Relaxed structures from a DFT study of NF3 adsorbed on fluorinated wurtzite ZnO(10-10), with 11.9 F per nm²

They can include metastable forms and reference structures, such as a clean host or a free molecule. Learned potentials proposed many of the starting structures, and made any amorphous part.

A slab (F35NO48Zn64), relaxed in r2SCAN+rVV10 with the first 72 atoms held:
148
Lattice="12.9027 0 0 0 10.3924 0 0 0 30" pbc="T T F"
F 0.228 5.084 5
F 6.679 5.086 5.002
F 0.231 10.291 5
F 6.679 10.28 5.001
F 3.348 4.795 5.56
F 9.8 4.792 5.567
F 3.35 9.99 5.565
F 9.803 9.985 5.575
Zn 5.143 0.086 6.165
Zn 11.598 0.092 6.163
Zn 5.142 5.278 6.165
Zn 11.596 5.282 6.166
Zn 1.609 5.006 6.352
Zn 8.059 5.004 6.354
Zn 1.609 10.204 6.354
Zn 8.057 10.197 6.355
O 4.894 1.881 6.752
O 11.345 1.885 6.753
O 4.891 7.072 6.755
O 11.343 7.074 6.755
F 1.657 1.815 6.924
F 8.106 1.809 6.923
F 1.655 7.01 6.924
F 8.105 7.008 6.924
Zn 6.365 2.623 7.646
Zn 12.816 2.628 7.646
O 0.067 4.546 7.565
O 6.515 4.541 7.564
Zn 6.362 7.818 7.645
Zn 12.815 7.821 7.645
O 0.065 9.74 7.562
O 6.511 9.736 7.564
Zn 3.394 2.386 7.68
Zn 9.843 2.387 7.68
Zn 3.392 7.582 7.68
Zn 9.842 7.583 7.68
F 2.96 4.326 7.984
F 9.396 4.321 7.989
F 2.952 9.521 7.987
F 9.393 9.515 7.994
Zn 0.012 5.168 9.414
Zn 6.463 5.165 9.413
Zn 0.011 10.362 9.412
Zn 6.462 10.361 9.413
O 0.015 1.943 9.505
O 6.466 1.941 9.506
O 0.015 7.141 9.506
O 6.466 7.138 9.506
O 3.229 1.921 9.574
O 9.68 1.92 9.573
O 3.228 7.118 9.574
O 9.68 7.115 9.574
Zn 3.212 5.186 9.766
Zn 9.664 5.185 9.766
Zn 3.213 10.382 9.767
Zn 9.664 10.382 9.767
Zn 1.595 2.583 10.441
Zn 4.875 2.57 10.447
Zn 8.046 2.583 10.441
Zn 11.327 2.569 10.447
Zn 1.595 7.781 10.441
Zn 4.876 7.765 10.447
Zn 8.047 7.78 10.441
Zn 11.326 7.766 10.447
O 1.552 4.545 10.519
O 4.884 4.542 10.481
O 8.002 4.544 10.52
O 11.336 4.541 10.481
O 1.551 9.742 10.519
O 4.884 9.737 10.481
O 8.002 9.741 10.52
O 11.336 9.738 10.481
O 1.548 1.963 12.311
O 4.892 1.954 12.343
O 7.999 1.96 12.307
O 11.346 1.953 12.344
Zn 4.904 5.174 12.348
Zn 11.357 5.176 12.346
O 4.893 7.149 12.344
O 1.55 7.159 12.31
O 8.002 7.16 12.31
O 11.345 7.152 12.345
Zn 4.905 10.372 12.347
Zn 11.355 10.369 12.35
Zn 1.569 -0.001 12.376
Zn 1.572 5.195 12.374
Zn 8.015 5.197 12.372
Zn 8.022 10.389 12.378
Zn 9.667 2.601 13.041
Zn 3.216 7.798 13.049
Zn 3.215 2.6 13.051
Zn 9.668 7.798 13.054
O 3.236 4.538 13.213
O 9.683 4.539 13.196
O 3.235 9.735 13.209
O 9.687 9.735 13.216
O 0.012 4.549 13.33
O 6.46 4.548 13.337
O 0.011 9.745 13.338
O 6.46 9.746 13.336
Zn 0.014 2.579 13.432
Zn 6.467 2.577 13.423
Zn 0.016 7.775 13.427
Zn 6.467 7.776 13.423
F 2.968 1.742 14.833
F 9.39 1.745 14.816
F 2.96 6.942 14.831
F 9.409 6.935 14.834
Zn 3.397 4.997 15.107
Zn 9.835 4.989 15.09
Zn 3.399 10.187 15.105
Zn 9.848 10.202 15.113
Zn 6.358 0.037 15.192
Zn 12.816 0.043 15.192
Zn 6.362 5.235 15.191
Zn 12.813 5.234 15.184
O 0.075 1.958 15.281
O 6.512 1.954 15.272
O 0.068 7.149 15.276
O 6.523 7.152 15.271
F 1.664 4.428 15.885
F 8.113 4.413 15.879
F 1.666 9.617 15.881
F 8.114 9.623 15.883
O 11.325 4.462 16.019
O 4.879 4.499 16.069
O 4.878 9.681 16.066
O 11.333 9.689 16.061
Zn 1.623 2.426 16.468
Zn 8.066 2.416 16.467
Zn 1.616 7.621 16.472
Zn 8.066 7.625 16.471
Zn 5.147 2.708 16.66
Zn 11.598 2.703 16.698
Zn 5.144 7.891 16.66
Zn 11.598 7.903 16.663
F 9.803 2.132 17.242
F 3.358 2.216 17.263
F 3.352 7.399 17.262
F 9.804 7.423 17.261
F 0.256 2.534 17.837
F 6.692 2.544 17.823
F 0.238 7.743 17.827
F 6.684 7.721 17.824
F 9.644 4.759 18.621
N 10.925 4.275 18.829
F 11.669 5.436 18.863
F 10.885 3.92 20.151

A slab (F35NO48Zn64), relaxed in r2SCAN+rVV10 with the first 72 atoms held:
148
Lattice="12.9027 0 0 0 10.3924 0 0 0 30" pbc="T T F"
F 0.228 5.084 5
F 6.679 5.086 5.002
F 0.231 10.291 5
F 6.679 10.28 5.001
F 3.348 4.795 5.56
F 9.8 4.792 5.567
F 3.35 9.99 5.565
F 9.803 9.985 5.575
Zn 5.143 0.086 6.165
Zn 11.598 0.092 6.163
Zn 5.142 5.278 6.165
Zn 11.596 5.282 6.166
Zn 1.609 5.006 6.352
Zn 8.059 5.004 6.354
Zn 1.609 10.204 6.354
Zn 8.057 10.197 6.355
O 4.894 1.881 6.752
O 11.345 1.885 6.753
O 4.891 7.072 6.755
O 11.343 7.074 6.755
F 1.657 1.815 6.924
F 8.106 1.809 6.923
F 1.655 7.01 6.924
F 8.105 7.008 6.924
Zn 6.365 2.623 7.646
Zn 12.816 2.628 7.646
O 0.067 4.546 7.565
O 6.515 4.541 7.564
Zn 6.362 7.818 7.645
Zn 12.815 7.821 7.645
O 0.065 9.74 7.562
O 6.511 9.736 7.564
Zn 3.394 2.386 7.68
Zn 9.843 2.387 7.68
Zn 3.392 7.582 7.68
Zn 9.842 7.583 7.68
F 2.96 4.326 7.984
F 9.396 4.321 7.989
F 2.952 9.521 7.987
F 9.393 9.515 7.994
Zn 0.012 5.168 9.414
Zn 6.463 5.165 9.413
Zn 0.011 10.362 9.412
Zn 6.462 10.361 9.413
O 0.015 1.943 9.505
O 6.466 1.941 9.506
O 0.015 7.141 9.506
O 6.466 7.138 9.506
O 3.229 1.921 9.574
O 9.68 1.92 9.573
O 3.228 7.118 9.574
O 9.68 7.115 9.574
Zn 3.212 5.186 9.766
Zn 9.664 5.185 9.766
Zn 3.213 10.382 9.767
Zn 9.664 10.382 9.767
Zn 1.595 2.583 10.441
Zn 4.875 2.57 10.447
Zn 8.046 2.583 10.441
Zn 11.327 2.569 10.447
Zn 1.595 7.781 10.441
Zn 4.876 7.765 10.447
Zn 8.047 7.78 10.441
Zn 11.326 7.766 10.447
O 1.552 4.545 10.519
O 4.884 4.542 10.481
O 8.002 4.544 10.52
O 11.336 4.541 10.481
O 1.551 9.742 10.519
O 4.884 9.737 10.481
O 8.002 9.741 10.52
O 11.336 9.738 10.481
O 1.545 1.965 12.314
O 4.891 1.955 12.344
O 8.002 1.964 12.311
O 11.346 1.955 12.349
Zn 4.907 5.179 12.343
Zn 11.357 5.17 12.349
O 11.345 7.147 12.342
O 1.551 7.155 12.308
O 4.894 7.154 12.343
O 8.001 7.158 12.309
Zn 4.904 10.371 12.347
Zn 11.357 10.373 12.348
Zn 1.571 0.002 12.374
Zn 8.017 0 12.374
Zn 1.565 5.191 12.377
Zn 8.018 5.195 12.374
Zn 3.214 2.602 13.049
Zn 3.215 7.801 13.047
Zn 9.669 7.797 13.046
Zn 9.668 2.599 13.056
O 3.239 4.54 13.202
O 9.683 4.538 13.206
O 3.235 9.738 13.211
O 9.684 9.735 13.2
O 0.008 4.537 13.335
O 6.46 4.553 13.337
O 6.46 9.748 13.338
O 0.012 9.752 13.335
Zn 0.013 2.568 13.446
Zn 6.465 2.582 13.421
Zn 0.016 7.782 13.417
Zn 6.468 7.778 13.423
F 2.947 1.745 14.831
F 9.415 1.737 14.839
F 2.984 6.949 14.831
F 9.405 6.95 14.83
Zn 3.416 5.004 15.091
Zn 9.838 5.004 15.097
Zn 3.39 10.191 15.108
Zn 9.843 10.181 15.096
Zn 6.358 0.042 15.192
Zn 12.82 0.028 15.2
Zn 6.361 5.241 15.192
Zn 12.812 5.234 15.188
O 0.062 1.947 15.309
O 6.52 1.959 15.269
O 0.077 7.148 15.255
O 6.516 7.158 15.273
F 1.679 4.443 15.845
F 8.111 4.43 15.881
F 1.665 9.595 15.88
F 8.113 9.626 15.887
O 11.329 9.64 16.023
O 4.883 4.493 16.067
O 11.32 4.507 16.054
O 4.875 9.695 16.067
Zn 8.062 2.433 16.467
Zn 1.626 2.461 16.47
Zn 1.61 7.597 16.47
Zn 8.058 7.627 16.476
Zn 5.144 2.702 16.66
Zn 11.595 2.73 16.684
Zn 5.135 7.904 16.66
Zn 11.59 7.863 16.656
F 3.356 2.203 17.26
F 9.794 2.244 17.271
F 3.347 7.409 17.266
F 9.791 7.402 17.267
F 6.683 2.528 17.824
F 0.279 2.8 17.81
F 0.217 7.611 17.817
F 6.674 7.737 17.825
F 0.228 0.023 18.342
N 11.88 0.572 18.627
F 11.139 9.837 18.919
F 12.079 1.105 19.866

A slab (F35NO48Zn64), relaxed in r2SCAN+rVV10 with the first 72 atoms held:
148
Lattice="12.9027 0 0 0 10.3924 0 0 0 30" pbc="T T F"
F 0.228 5.084 5
F 6.679 5.086 5.002
F 0.231 10.291 5
F 6.679 10.28 5.001
F 3.348 4.795 5.56
F 9.8 4.792 5.567
F 3.35 9.99 5.565
F 9.803 9.985 5.575
Zn 5.143 0.086 6.165
Zn 11.598 0.092 6.163
Zn 5.142 5.278 6.165
Zn 11.596 5.282 6.166
Zn 1.609 5.006 6.352
Zn 8.059 5.004 6.354
Zn 1.609 10.204 6.354
Zn 8.057 10.197 6.355
O 4.894 1.881 6.752
O 11.345 1.885 6.753
O 4.891 7.072 6.755
O 11.343 7.074 6.755
F 1.657 1.815 6.924
F 8.106 1.809 6.923
F 1.655 7.01 6.924
F 8.105 7.008 6.924
Zn 6.365 2.623 7.646
Zn 12.816 2.628 7.646
O 0.067 4.546 7.565
O 6.515 4.541 7.564
Zn 6.362 7.818 7.645
Zn 12.815 7.821 7.645
O 0.065 9.74 7.562
O 6.511 9.736 7.564
Zn 3.394 2.386 7.68
Zn 9.843 2.387 7.68
Zn 3.392 7.582 7.68
Zn 9.842 7.583 7.68
F 2.96 4.326 7.984
F 9.396 4.321 7.989
F 2.952 9.521 7.987
F 9.393 9.515 7.994
Zn 0.012 5.168 9.414
Zn 6.463 5.165 9.413
Zn 0.011 10.362 9.412
Zn 6.462 10.361 9.413
O 0.015 1.943 9.505
O 6.466 1.941 9.506
O 0.015 7.141 9.506
O 6.466 7.138 9.506
O 3.229 1.921 9.574
O 9.68 1.92 9.573
O 3.228 7.118 9.574
O 9.68 7.115 9.574
Zn 3.212 5.186 9.766
Zn 9.664 5.185 9.766
Zn 3.213 10.382 9.767
Zn 9.664 10.382 9.767
Zn 1.595 2.583 10.441
Zn 4.875 2.57 10.447
Zn 8.046 2.583 10.441
Zn 11.327 2.569 10.447
Zn 1.595 7.781 10.441
Zn 4.876 7.765 10.447
Zn 8.047 7.78 10.441
Zn 11.326 7.766 10.447
O 1.552 4.545 10.519
O 4.884 4.542 10.481
O 8.002 4.544 10.52
O 11.336 4.541 10.481
O 1.551 9.742 10.519
O 4.884 9.737 10.481
O 8.002 9.741 10.52
O 11.336 9.738 10.481
O 1.55 1.961 12.309
O 4.894 1.956 12.347
O 8.001 1.964 12.313
O 11.342 1.957 12.345
Zn 4.908 5.174 12.348
Zn 11.353 5.173 12.348
O 4.896 7.15 12.344
O 11.346 7.149 12.342
O 1.552 7.159 12.309
O 8 7.155 12.307
Zn 4.902 10.373 12.347
Zn 11.359 10.375 12.344
Zn 8.016 0.001 12.375
Zn 1.568 5.196 12.373
Zn 8.021 5.191 12.378
Zn 1.569 10.39 12.377
Zn 3.219 7.798 13.046
Zn 9.666 7.797 13.043
Zn 3.216 2.601 13.051
Zn 9.666 2.602 13.059
O 3.234 4.539 13.205
O 9.687 4.54 13.216
O 3.234 9.736 13.211
O 9.688 9.736 13.193
O 0.011 4.547 13.332
O 6.461 4.545 13.338
O 0.009 9.748 13.338
O 6.457 9.749 13.336
Zn 0.015 2.577 13.423
Zn 6.468 2.575 13.436
Zn 0.016 7.777 13.42
Zn 6.471 7.778 13.427
F 2.958 1.741 14.832
F 9.407 1.736 14.837
F 2.964 6.951 14.831
F 9.41 6.951 14.824
Zn 3.389 5.003 15.096
Zn 9.847 5.011 15.112
Zn 3.395 10.187 15.107
Zn 9.851 10.187 15.085
Zn 6.356 0.036 15.196
Zn 12.805 0.033 15.197
Zn 6.365 5.237 15.191
Zn 12.816 5.235 15.183
O 0.063 1.951 15.271
O 6.517 1.953 15.291
O 0.073 7.151 15.267
O 6.525 7.153 15.273
F 8.115 9.585 15.827
F 1.663 4.419 15.877
F 8.116 4.427 15.877
F 1.66 9.624 15.887
O 4.871 4.51 16.058
O 11.334 4.499 16.06
O 4.876 9.675 16.065
O 11.319 9.667 16.056
Zn 1.61 2.423 16.469
Zn 8.057 2.433 16.496
Zn 1.607 7.626 16.475
Zn 8.065 7.622 16.498
Zn 5.129 7.876 16.642
Zn 11.587 7.877 16.65
Zn 5.131 2.723 16.659
Zn 11.594 2.712 16.657
F 3.347 2.216 17.261
F 9.803 2.235 17.263
F 9.815 7.317 17.251
F 3.34 7.402 17.264
F 0.229 2.531 17.822
F 6.669 2.642 17.829
F 0.22 7.731 17.822
F 6.652 7.681 17.829
F 7.843 0.292 18.502
N 8.61 9.525 18.654
F 9.87 10.046 18.846
F 8.266 9.126 19.911

A slab (F35NO48Zn64), relaxed in r2SCAN+rVV10 with the first 72 atoms held:
148
Lattice="12.9027 0 0 0 10.3924 0 0 0 30" pbc="T T F"
F 0.228 5.084 5
F 6.679 5.086 5.002
F 0.231 10.291 5
F 6.679 10.28 5.001
F 3.348 4.795 5.56
F 9.8 4.792 5.567
F 3.35 9.99 5.565
F 9.803 9.985 5.575
Zn 5.143 0.086 6.165
Zn 11.598 0.092 6.163
Zn 5.142 5.278 6.165
Zn 11.596 5.282 6.166
Zn 1.609 5.006 6.352
Zn 8.059 5.004 6.354
Zn 1.609 10.204 6.354
Zn 8.057 10.197 6.355
O 4.894 1.881 6.752
O 11.345 1.885 6.753
O 4.891 7.072 6.755
O 11.343 7.074 6.755
F 1.657 1.815 6.924
F 8.106 1.809 6.923
F 1.655 7.01 6.924
F 8.105 7.008 6.924
Zn 6.365 2.623 7.646
Zn 12.816 2.628 7.646
O 0.067 4.546 7.565
O 6.515 4.541 7.564
Zn 6.362 7.818 7.645
Zn 12.815 7.821 7.645
O 0.065 9.74 7.562
O 6.511 9.736 7.564
Zn 3.394 2.386 7.68
Zn 9.843 2.387 7.68
Zn 3.392 7.582 7.68
Zn 9.842 7.583 7.68
F 2.96 4.326 7.984
F 9.396 4.321 7.989
F 2.952 9.521 7.987
F 9.393 9.515 7.994
Zn 0.012 5.168 9.414
Zn 6.463 5.165 9.413
Zn 0.011 10.362 9.412
Zn 6.462 10.361 9.413
O 0.015 1.943 9.505
O 6.466 1.941 9.506
O 0.015 7.141 9.506
O 6.466 7.138 9.506
O 3.229 1.921 9.574
O 9.68 1.92 9.573
O 3.228 7.118 9.574
O 9.68 7.115 9.574
Zn 3.212 5.186 9.766
Zn 9.664 5.185 9.766
Zn 3.213 10.382 9.767
Zn 9.664 10.382 9.767
Zn 1.595 2.583 10.441
Zn 4.875 2.57 10.447
Zn 8.046 2.583 10.441
Zn 11.327 2.569 10.447
Zn 1.595 7.781 10.441
Zn 4.876 7.765 10.447
Zn 8.047 7.78 10.441
Zn 11.326 7.766 10.447
O 1.552 4.545 10.519
O 4.884 4.542 10.481
O 8.002 4.544 10.52
O 11.336 4.541 10.481
O 1.551 9.742 10.519
O 4.884 9.737 10.481
O 8.002 9.741 10.52
O 11.336 9.738 10.481
O 4.868 1.921 12.318
O 8.011 1.909 12.29
O 1.523 1.959 12.307
Zn 4.893 5.209 12.329
Zn 11.356 5.166 12.343
O 11.346 7.136 12.324
O 1.592 7.178 12.312
O 7.994 7.209 12.345
Zn 11.38 10.387 12.334
O 11.334 1.969 12.353
Zn 1.589 5.214 12.375
Zn 8.034 5.248 12.355
O 4.896 7.172 12.361
Zn 4.901 10.339 12.351
Zn 8.006 10.331 12.399
Zn 1.547 10.386 12.368
Zn 3.199 2.542 13.047
Zn 9.643 2.568 13.073
Zn 9.686 7.801 13.07
O 3.253 4.485 13.196
O 6.466 4.487 13.209
O 9.675 4.517 13.202
Zn 3.245 7.805 13.191
O 9.722 9.744 13.17
O 3.209 9.776 13.19
Zn 6.458 2.523 13.327
O 0.02 4.563 13.334
O 0.005 9.731 13.347
Zn 0.007 2.591 13.428
Zn 0.022 7.754 13.397
Zn 6.429 7.822 13.519
O 6.427 9.834 13.462
F 2.564 6.73 14.793
F 9.327 1.714 14.866
F 2.948 1.762 14.873
F 9.697 6.92 14.866
F 4.524 8.357 15.008
Zn 3.35 4.927 15.068
Zn 6.525 4.93 15.071
Zn 9.934 4.918 15.079
Zn 3.458 10.135 15.078
Zn 9.887 10.193 15.072
Zn 12.839 0 15.201
Zn 12.813 5.262 15.182
O 6.733 6.854 15.2
Zn 6.538 0.241 15.289
O 0.058 1.926 15.26
O 6.47 2.242 15.261
O 12.849 7.184 15.265
F 8.159 9.295 15.421
F 1.632 4.399 15.879
F 1.731 9.587 15.893
F 8.24 4.409 15.959
O 11.387 4.457 16.098
O 4.892 4.894 16.12
O 11.326 9.749 16.12
F 4.829 0.267 16.288
Zn 8.12 7.504 16.332
Zn 1.599 2.423 16.437
Zn 5.082 7 16.426
Zn 1.549 7.582 16.451
Zn 8.035 2.429 16.642
Zn 5.11 2.909 16.621
Zn 11.521 7.913 16.622
Zn 11.616 2.654 16.668
F 7.468 0.507 17.152
F 3.311 7.296 17.222
F 9.834 2.256 17.331
F 3.335 2.587 17.271
F 9.716 7.509 17.351
F 6.498 7.931 17.578
F 0.254 2.414 17.835
F 0.176 7.728 17.809
F 6.595 3.007 17.857
N 6.511 9.863 18.546
O 7.206 9.758 19.377

A slab (F35NO48Zn64), relaxed in r2SCAN+rVV10 with the first 72 atoms held:
148
Lattice="12.9027 0 0 0 10.3924 0 0 0 30" pbc="T T F"
F 0.228 5.084 5
F 6.679 5.086 5.002
F 0.231 10.291 5
F 6.679 10.28 5.001
F 3.348 4.795 5.56
F 9.8 4.792 5.567
F 3.35 9.99 5.565
F 9.803 9.985 5.575
Zn 5.143 0.086 6.165
Zn 11.598 0.092 6.163
Zn 5.142 5.278 6.165
Zn 11.596 5.282 6.166
Zn 1.609 5.006 6.352
Zn 8.059 5.004 6.354
Zn 1.609 10.204 6.354
Zn 8.057 10.197 6.355
O 4.894 1.881 6.752
O 11.345 1.885 6.753
O 4.891 7.072 6.755
O 11.343 7.074 6.755
F 1.657 1.815 6.924
F 8.106 1.809 6.923
F 1.655 7.01 6.924
F 8.105 7.008 6.924
Zn 6.365 2.623 7.646
Zn 12.816 2.628 7.646
O 0.067 4.546 7.565
O 6.515 4.541 7.564
Zn 6.362 7.818 7.645
Zn 12.815 7.821 7.645
O 0.065 9.74 7.562
O 6.511 9.736 7.564
Zn 3.394 2.386 7.68
Zn 9.843 2.387 7.68
Zn 3.392 7.582 7.68
Zn 9.842 7.583 7.68
F 2.96 4.326 7.984
F 9.396 4.321 7.989
F 2.952 9.521 7.987
F 9.393 9.515 7.994
Zn 0.012 5.168 9.414
Zn 6.463 5.165 9.413
Zn 0.011 10.362 9.412
Zn 6.462 10.361 9.413
O 0.015 1.943 9.505
O 6.466 1.941 9.506
O 0.015 7.141 9.506
O 6.466 7.138 9.506
O 3.229 1.921 9.574
O 9.68 1.92 9.573
O 3.228 7.118 9.574
O 9.68 7.115 9.574
Zn 3.212 5.186 9.766
Zn 9.664 5.185 9.766
Zn 3.213 10.382 9.767
Zn 9.664 10.382 9.767
Zn 1.595 2.583 10.441
Zn 4.875 2.57 10.447
Zn 8.046 2.583 10.441
Zn 11.327 2.569 10.447
Zn 1.595 7.781 10.441
Zn 4.876 7.765 10.447
Zn 8.047 7.78 10.441
Zn 11.326 7.766 10.447
O 1.552 4.545 10.519
O 4.884 4.542 10.481
O 8.002 4.544 10.52
O 11.336 4.541 10.481
O 1.551 9.742 10.519
O 4.884 9.737 10.481
O 8.002 9.741 10.52
O 11.336 9.738 10.481
O 4.887 1.934 12.346
O 8.009 1.927 12.311
O 1.587 1.98 12.33
O 11.347 1.965 12.35
Zn 4.964 5.184 12.322
O 1.509 7.147 12.29
O 4.815 7.143 12.274
O 7.962 7.164 12.339
O 11.309 7.166 12.313
Zn 11.35 10.369 12.34
Zn 1.575 0.006 12.376
Zn 1.588 5.184 12.399
Zn 8.045 5.208 12.369
Zn 11.4 5.208 12.352
Zn 4.878 10.348 12.354
Zn 7.976 10.342 12.374
Zn 9.663 2.634 13.011
Zn 3.235 2.66 13.113
Zn 3.17 7.748 13.096
Zn 9.633 7.751 13.122
O 3.312 4.592 13.174
O 9.712 4.57 13.245
O 3.225 9.7 13.223
O 9.659 9.723 13.199
O 6.433 9.632 13.347
O 0.002 9.749 13.319
Zn 0.036 2.625 13.402
Zn 6.461 2.565 13.39
O 6.503 4.53 13.355
O 0.013 4.602 13.422
Zn 12.891 7.754 13.43
Zn 6.31 7.651 13.476
F 9.431 1.864 14.843
F 3.143 1.726 14.865
F 2.511 7.047 14.854
F 10.122 7.032 14.923
Zn 3.604 5.371 14.985
O 5.134 6.686 15.005
Zn 9.846 10.284 15.013
Zn 9.933 5.068 15.1
F 7.682 7.045 15.059
Zn 3.348 10.123 15.115
Zn 6.367 10.365 15.139
Zn 12.864 0.015 15.166
O 6.541 1.895 15.234
O 0.11 1.959 15.23
Zn 6.473 5.297 15.178
Zn 0.114 5.29 15.322
O 12.803 7.258 15.282
F 2.016 4.222 15.481
F 8.153 4.462 15.907
F 1.644 9.672 15.929
F 4.944 4.158 15.958
F 8.14 9.728 15.976
O 11.38 4.429 16.138
O 4.874 9.802 16.135
O 11.272 10.006 16.121
Zn 8.065 2.435 16.439
Zn 1.666 2.501 16.422
Zn 11.602 2.474 16.549
Zn 4.858 7.913 16.507
Zn 11.52 8.132 16.517
Zn 5.103 2.248 16.601
Zn 1.383 7.511 16.709
Zn 8.191 7.874 16.756
F 0.83 5.621 17.185
F 3.354 2.159 17.327
F 9.8 2.305 17.284
F 3.197 7.484 17.366
F 6.519 7.603 17.546
F 9.862 7.56 17.482
F 6.653 2.444 17.772
F 0.242 2.586 17.754
N 11.582 5.405 17.779
F 0.004 8.21 17.877
O 11.565 4.72 18.644
